Relaxed structures from a DFT study of the etch step (*N)2(*NH)Si(NH2) + HF(g) + HF(g) → (*N)2SiF(NH2)···*NH2 + HF(g) (HF adding across the Si-N back bond (to *NH), with a second HF as the proton's relay) on amorphous Si3N4 with 4.3 NH2 and 4.3 NH per nm²

They can include metastable forms, forms that only their symmetry keeps from distorting, and reference structures, such as a clean host or a free molecule. Many lattices were held, and may come from another functional. Learned potentials proposed many of the starting structures, and made any amorphous part.

A slab (2 F, 30 H, 46 N and 31 Si atoms), relaxed in r2SCAN+rVV10 with the first 39 atoms held:
109
Lattice="10.7284 0 0 0.5929 10.8538 0 0 0 25" pbc="T T F"
H 2.188 4.547 6
H 5.754 2.33 6.18
H 10.494 4.261 6.169
H 3.997 7.335 6.398
H 6.981 8.052 6.418
H 3.483 2.948 6.589
H 6.258 10.457 6.727
H 5.228 4.859 6.786
Si 1.007 4.577 6.898
H 1.956 8.568 7.009
H 10.335 1.802 7.179
N 3.734 6.919 7.282
Si 5.192 1.868 7.478
N 3.711 2.662 7.536
N 8.811 6.255 7.483
H 2.967 10.382 7.474
N 5.474 0.144 7.553
H 8.732 0.884 7.606
H 11.187 8.916 7.608
N 0.959 6.191 7.706
Si 7.428 7.49 7.714
N 8.138 0.096 7.828
Si 4.791 5.75 7.882
Si 2.231 7.385 7.867
N 10.335 8.554 8.019
N 1.193 3.546 8.275
Si 10.277 6.88 8.401
N 3.258 10.443 8.433
Si 10.619 2.415 8.501
N 6.178 6.616 8.522
Si 6.697 0.455 8.707
N 6.376 2.136 8.839
Si 2.889 3.427 8.774
Si 9.291 9.658 8.783
Si 8.696 4.95 8.914
N 7.897 8.588 8.904
N 9.094 3.269 8.985
N 3.942 4.813 9.137
N 2.371 7.853 9.543
Si 2.258 0.797 9.613
N 0.537 1.142 9.565
Si 3.479 9.261 9.637
Si 7.501 3.029 9.833
N 9.796 5.967 9.784
N 7.27 4.735 9.886
N 3.072 2.263 9.996
N 4.976 8.64 10.029
Si 6.635 8.894 10.038
Si 6.424 6.197 10.223
N 9.644 10.543 10.305
N 7.089 10.519 10.351
Si 3.909 5.103 10.825
N 3.415 10.565 10.806
Si 10.525 0.28 10.905
Si 1.957 7.076 11.111
N 7.048 7.582 11.094
N 5.007 6.287 11.242
N 2.284 5.353 11.27
Si 10.026 5.757 11.447
N 7.779 2.455 11.464
Si 8.422 10.307 11.459
Si 3.614 2.455 11.629
N 4.607 3.795 11.621
Si 4.704 7.943 11.64
N 0.956 9.686 11.605
N 10.528 4.129 11.809
N 11.095 7.07 11.755
N 4.726 1.272 12.218
N 3.031 8.003 12.152
N 10.435 1.357 12.277
Si 9.444 2.813 12.294
Si 4.356 10.706 12.261
Si 1.456 4.268 12.404
Si 10.618 8.589 12.428
N 8.933 8.883 12.357
Si 6.386 1.865 12.489
H 4.995 4.042 12.531
N 8.698 6.014 12.493
N 2.185 2.682 12.583
Si 7.897 7.504 12.575
N 5.283 9.291 12.615
N 7.271 0.363 12.909
Si 2.127 9.37 12.852
Si 1.235 1.387 13.266
H 8.632 5.356 13.264
N 2.939 10.83 13.318
H 7.282 10.554 13.444
H 8.025 0.55 13.645
H 5.441 9.089 13.6
N 6.206 2.92 13.807
N 9.02 3.253 13.914
N 0.835 8.829 13.868
N 1.58 4.965 13.96
H 7.032 3.409 14.139
H 1.329 5.93 14.12
N 7.063 7.567 14.059
H 9.841 3.652 14.364
H 8.741 2.465 14.508
H 6.845 6.711 14.547
H 5.58 2.646 14.552
H 0.872 8.272 14.707
H 7.227 8.34 14.7
H 1.454 4.382 14.775
N 0.71 1.747 14.852
F 8.579 0.68 15.112
H 10.547 1.321 15.11
F 7.35 10.139 15.4
H 8.199 10.751 15.385
H 1.391 1.543 15.574

A slab (2 F, 30 H, 46 N and 31 Si atoms), relaxed in r2SCAN+rVV10 with the first 39 atoms held:
109
Lattice="10.7284 0 0 0.5929 10.8538 0 0 0 25" pbc="T T F"
H 2.188 4.547 6
H 5.754 2.33 6.18
H 10.494 4.261 6.169
H 3.997 7.335 6.398
H 6.981 8.052 6.418
H 3.483 2.948 6.589
H 6.258 10.457 6.727
H 5.228 4.859 6.786
Si 1.007 4.577 6.898
H 1.956 8.568 7.009
H 10.335 1.802 7.179
N 3.734 6.919 7.282
Si 5.192 1.868 7.478
N 3.711 2.662 7.536
N 8.811 6.255 7.483
H 2.967 10.382 7.474
N 5.474 0.144 7.553
H 8.732 0.884 7.606
H 11.187 8.916 7.608
N 0.959 6.191 7.706
Si 7.428 7.49 7.714
N 8.138 0.096 7.828
Si 4.791 5.75 7.882
Si 2.231 7.385 7.867
N 10.335 8.554 8.019
N 1.193 3.546 8.275
Si 10.277 6.88 8.401
N 3.258 10.443 8.433
Si 10.619 2.415 8.501
N 6.178 6.616 8.522
Si 6.697 0.455 8.707
N 6.376 2.136 8.839
Si 2.889 3.427 8.774
Si 9.291 9.658 8.783
Si 8.696 4.95 8.914
N 7.897 8.588 8.904
N 9.094 3.269 8.985
N 3.942 4.813 9.137
N 2.371 7.853 9.543
Si 2.206 0.771 9.625
N 0.483 1.076 9.589
Si 3.515 9.245 9.625
Si 7.539 2.998 9.778
N 9.822 5.94 9.775
N 7.284 4.706 9.918
N 3.052 2.228 10.003
N 5.036 8.664 10.07
Si 6.732 8.959 10.148
Si 6.475 6.21 10.215
N 7.024 10.67 10.304
N 9.583 10.418 10.415
Si 3.973 5.045 10.844
N 3.303 10.503 10.826
Si 10.52 0.103 10.963
Si 1.945 7.015 11.109
N 7.17 7.577 11.121
Si 7.73 0.425 11.25
N 8.128 2.149 11.175
N 2.339 5.297 11.283
N 5.067 6.255 11.254
Si 10.035 5.632 11.425
Si 3.639 2.377 11.64
N 4.647 3.701 11.603
Si 4.683 7.898 11.635
N 10.6 4.012 11.737
N 11.09 6.93 11.819
N 0.851 9.52 11.779
Si 9.555 2.664 12.153
N 3.021 7.924 12.151
N 10.519 1.223 12.316
Si 4.213 10.569 12.296
N 4.553 1.117 12.365
H 5.215 3.845 12.433
Si 1.496 4.198 12.392
N 8.655 5.763 12.416
N 2.215 2.615 12.605
N 5.228 9.212 12.629
Si 7.844 7.23 12.655
Si 10.624 8.357 12.671
N 7.256 0.294 12.923
Si 2.101 9.227 12.941
H 8.525 5.017 13.094
N 8.99 8.419 13.086
Si 1.273 1.317 13.288
H 8.602 9.311 13.381
N 2.863 10.703 13.39
Si 5.856 1.163 13.451
H 8.022 0.419 13.583
H 5.488 9.028 13.592
N 8.977 3.117 13.741
H 7.018 3.208 13.937
H 6.008 6.382 13.904
N 6.128 2.729 14.037
N 1.562 4.898 13.957
N 6.714 7.106 13.955
N 0.953 8.594 14.034
H 1.259 5.854 14.081
H 8.655 2.35 14.324
H 9.739 3.548 14.26
H 1.322 4.31 14.744
F 5.393 0.324 14.786
H 5.578 3.075 14.81
H 1.091 7.986 14.825
N 0.782 1.801 14.873
H 7.106 7.143 14.886
H 10.746 1.258 15.26
H 1.542 1.773 15.544
H 6.866 0.28 15.712
F 7.778 0.386 15.907

A slab (2 F, 30 H, 46 N and 31 Si atoms), relaxed in r2SCAN+rVV10 with the first 39 atoms held:
109
Lattice="10.7284 0 0 0.5929 10.8538 0 0 0 25" pbc="T T F"
H 2.188 4.547 6
H 5.754 2.33 6.18
H 10.494 4.261 6.169
H 3.997 7.335 6.398
H 6.981 8.052 6.418
H 3.483 2.948 6.589
H 6.258 10.457 6.727
H 5.228 4.859 6.786
Si 1.007 4.577 6.898
H 1.956 8.568 7.009
H 10.335 1.802 7.179
N 3.734 6.919 7.282
Si 5.192 1.868 7.478
N 3.711 2.662 7.536
N 8.811 6.255 7.483
H 2.967 10.382 7.474
N 5.474 0.144 7.553
H 8.732 0.884 7.606
H 11.187 8.916 7.608
N 0.959 6.191 7.706
Si 7.428 7.49 7.714
N 8.138 0.096 7.828
Si 4.791 5.75 7.882
Si 2.231 7.385 7.867
N 10.335 8.554 8.019
N 1.193 3.546 8.275
Si 10.277 6.88 8.401
N 3.258 10.443 8.433
Si 10.619 2.415 8.501
N 6.178 6.616 8.522
Si 6.697 0.455 8.707
N 6.376 2.136 8.839
Si 2.889 3.427 8.774
Si 9.291 9.658 8.783
Si 8.696 4.95 8.914
N 7.897 8.588 8.904
N 9.094 3.269 8.985
N 3.942 4.813 9.137
N 2.371 7.853 9.543
Si 2.26 0.796 9.614
N 0.541 1.142 9.565
Si 3.485 9.26 9.636
Si 7.494 3.037 9.82
N 9.804 5.957 9.788
N 7.267 4.742 9.879
N 3.081 2.267 9.999
N 4.98 8.637 10.028
Si 6.642 8.911 10.045
Si 6.424 6.205 10.219
N 7.102 10.532 10.342
N 9.644 10.524 10.311
Si 3.905 5.109 10.815
N 3.418 10.564 10.805
Si 10.524 0.263 10.9
Si 1.954 7.077 11.111
N 7.044 7.585 11.094
N 5.006 6.284 11.244
N 2.282 5.348 11.267
N 7.761 2.469 11.443
Si 10.022 5.746 11.454
Si 8.429 10.322 11.509
Si 3.626 2.457 11.627
N 4.621 3.808 11.643
Si 4.709 7.943 11.645
N 0.96 9.673 11.608
N 11.098 7.054 11.771
N 10.515 4.117 11.854
N 4.726 1.274 12.215
N 3.032 7.995 12.154
N 10.468 1.354 12.268
Si 9.426 2.769 12.291
Si 4.363 10.7 12.258
Si 6.439 1.714 12.438
Si 1.457 4.27 12.409
Si 10.619 8.579 12.433
N 8.941 8.855 12.361
H 4.876 4.183 12.549
N 8.68 5.995 12.488
N 2.209 2.694 12.586
Si 7.896 7.499 12.571
N 5.278 9.288 12.606
N 7.388 0.39 12.883
Si 2.131 9.366 12.851
Si 1.253 1.394 13.241
H 8.664 5.368 13.286
N 2.938 10.833 13.313
H 5.526 9.162 13.582
H 7.781 10.673 13.701
N 6.239 2.729 13.944
N 8.952 3.174 13.917
N 0.841 8.829 13.877
H 6.886 3.524 13.961
N 1.637 4.985 13.957
H 5.28 3.016 14.12
H 1.407 5.962 14.079
N 7.048 7.514 14.051
H 9.761 3.533 14.417
H 8.616 2.389 14.475
H 6.969 6.662 14.585
H 0.899 8.24 14.694
H 7.073 8.324 14.662
N 0.76 1.828 14.833
H 6.565 2.092 14.829
H 1.398 4.433 14.77
H 10.673 1.33 15.173
F 6.747 10.121 15.288
H 1.497 1.717 15.522
H 6.558 0.167 15.602
F 7.059 1.336 15.804

A slab (1 F, 29 H, 46 N and 31 Si atoms), relaxed in r2SCAN+rVV10 with the first 39 atoms held:
107
Lattice="10.7284 0 0 0.5929 10.8538 0 0 0 25" pbc="T T F"
H 2.188 4.547 6
H 5.754 2.33 6.18
H 10.494 4.261 6.169
H 3.997 7.335 6.398
H 6.981 8.052 6.418
H 3.483 2.948 6.589
H 6.258 10.457 6.727
H 5.228 4.859 6.786
Si 1.007 4.577 6.898
H 1.956 8.568 7.009
H 10.335 1.802 7.179
N 3.734 6.919 7.282
Si 5.192 1.868 7.478
N 3.711 2.662 7.536
N 8.811 6.255 7.483
H 2.967 10.382 7.474
N 5.474 0.144 7.553
H 8.732 0.884 7.606
H 11.187 8.916 7.608
N 0.959 6.191 7.706
Si 7.428 7.49 7.714
N 8.138 0.096 7.828
Si 4.791 5.75 7.882
Si 2.231 7.385 7.867
N 10.335 8.554 8.019
N 1.193 3.546 8.275
Si 10.277 6.88 8.401
N 3.258 10.443 8.433
Si 10.619 2.415 8.501
N 6.178 6.616 8.522
Si 6.697 0.455 8.707
N 6.376 2.136 8.839
Si 2.889 3.427 8.774
Si 9.291 9.658 8.783
Si 8.696 4.95 8.914
N 7.897 8.588 8.904
N 9.094 3.269 8.985
N 3.942 4.813 9.137
N 2.371 7.853 9.543
Si 2.209 0.772 9.625
N 0.485 1.08 9.59
Si 3.514 9.246 9.624
Si 7.538 2.999 9.779
N 9.825 5.938 9.775
N 7.283 4.707 9.916
N 3.062 2.228 10.002
N 5.034 8.663 10.068
Si 6.73 8.957 10.147
Si 6.475 6.21 10.215
N 7.021 10.668 10.303
N 9.578 10.428 10.415
Si 3.969 5.049 10.839
N 3.299 10.502 10.825
Si 10.515 0.112 10.963
Si 1.943 7.019 11.107
N 7.167 7.576 11.12
N 8.117 2.153 11.184
Si 7.719 0.429 11.255
N 2.338 5.302 11.278
N 5.065 6.255 11.254
Si 10.038 5.635 11.426
Si 3.65 2.371 11.639
N 4.652 3.707 11.611
Si 4.68 7.899 11.634
N 10.607 4.015 11.744
N 11.091 6.935 11.817
N 0.845 9.528 11.777
Si 9.546 2.674 12.16
N 3.017 7.926 12.151
N 4.564 1.111 12.348
N 10.515 1.232 12.318
Si 4.21 10.571 12.293
Si 1.504 4.199 12.387
N 8.658 5.766 12.415
H 5.135 3.918 12.475
N 2.223 2.615 12.597
N 5.223 9.212 12.627
Si 7.845 7.229 12.655
Si 10.618 8.363 12.665
N 7.259 0.281 12.935
Si 2.095 9.233 12.937
H 8.565 5.018 13.103
N 8.984 8.426 13.08
Si 1.274 1.325 13.279
H 8.584 9.331 13.324
N 2.857 10.708 13.386
Si 5.826 1.08 13.499
H 8.043 0.491 13.554
H 5.476 9.034 13.594
N 8.956 3.164 13.718
H 6.724 3.299 13.802
H 5.993 6.395 13.9
N 6.712 7.105 13.95
N 1.609 4.905 13.951
N 0.948 8.598 14.032
H 1.322 5.868 14.054
H 8.357 2.544 14.25
N 6.154 2.583 14.228
H 9.733 3.431 14.317
F 5.278 0.218 14.74
H 1.308 4.336 14.731
H 1.093 7.974 14.809
N 0.787 1.834 14.86
H 5.489 2.96 14.888
H 7.089 7.156 14.887
H 10.769 1.277 15.261
H 1.555 1.834 15.522

A slab (1 F, 29 H, 46 N and 31 Si atoms), relaxed in r2SCAN+rVV10 with the first 39 atoms held:
107
Lattice="10.7284 0 0 0.5929 10.8538 0 0 0 25" pbc="T T F"
H 2.188 4.547 6
H 5.754 2.33 6.18
H 10.494 4.261 6.169
H 3.997 7.335 6.398
H 6.981 8.052 6.418
H 3.483 2.948 6.589
H 6.258 10.457 6.727
H 5.228 4.859 6.786
Si 1.007 4.577 6.898
H 1.956 8.568 7.009
H 10.335 1.802 7.179
N 3.734 6.919 7.282
Si 5.192 1.868 7.478
N 3.711 2.662 7.536
N 8.811 6.255 7.483
H 2.967 10.382 7.474
N 5.474 0.144 7.553
H 8.732 0.884 7.606
H 11.187 8.916 7.608
N 0.959 6.191 7.706
Si 7.428 7.49 7.714
N 8.138 0.096 7.828
Si 4.791 5.75 7.882
Si 2.231 7.385 7.867
N 10.335 8.554 8.019
N 1.193 3.546 8.275
Si 10.277 6.88 8.401
N 3.258 10.443 8.433
Si 10.619 2.415 8.501
N 6.178 6.616 8.522
Si 6.697 0.455 8.707
N 6.376 2.136 8.839
Si 2.889 3.427 8.774
Si 9.291 9.658 8.783
Si 8.696 4.95 8.914
N 7.897 8.588 8.904
N 9.094 3.269 8.985
N 3.942 4.813 9.137
N 2.371 7.853 9.543
Si 2.209 0.772 9.625
N 0.485 1.08 9.59
Si 3.514 9.246 9.624
Si 7.538 2.999 9.779
N 9.824 5.939 9.775
N 7.283 4.707 9.916
N 3.063 2.228 10.003
N 5.034 8.662 10.067
Si 6.73 8.957 10.147
Si 6.475 6.21 10.216
N 7.021 10.668 10.303
N 9.578 10.428 10.415
Si 3.97 5.049 10.839
N 3.3 10.502 10.825
Si 10.515 0.112 10.963
Si 1.943 7.018 11.107
N 7.167 7.576 11.121
N 8.117 2.154 11.184
Si 7.719 0.429 11.255
N 2.338 5.301 11.278
N 5.065 6.254 11.255
Si 10.037 5.635 11.426
Si 3.651 2.371 11.64
N 4.652 3.707 11.612
Si 4.681 7.9 11.634
N 10.606 4.014 11.741
N 11.091 6.935 11.817
N 0.845 9.527 11.777
Si 9.546 2.674 12.159
N 3.018 7.926 12.151
N 10.515 1.232 12.318
Si 4.21 10.571 12.293
N 4.564 1.111 12.35
Si 1.502 4.199 12.386
N 8.658 5.766 12.415
H 5.135 3.92 12.475
N 2.223 2.615 12.598
N 5.224 9.212 12.627
Si 7.845 7.229 12.655
Si 10.618 8.362 12.665
N 7.259 0.281 12.935
Si 2.096 9.233 12.936
H 8.565 5.017 13.102
N 8.984 8.426 13.081
Si 1.274 1.325 13.279
H 8.582 9.332 13.319
N 2.857 10.708 13.386
Si 5.827 1.08 13.5
H 8.043 0.489 13.554
H 5.479 9.036 13.592
N 8.959 3.166 13.717
H 6.725 3.298 13.796
N 1.599 4.905 13.95
H 5.985 6.403 13.896
N 6.711 7.105 13.95
N 0.948 8.599 14.032
H 1.308 5.867 14.055
N 6.157 2.583 14.227
H 8.362 2.547 14.253
H 9.737 3.437 14.313
F 5.28 0.217 14.741
H 1.305 4.333 14.731
H 1.093 7.975 14.81
N 0.787 1.831 14.861
H 5.492 2.964 14.885
H 7.087 7.149 14.887
H 10.765 1.278 15.259
H 1.555 1.823 15.525
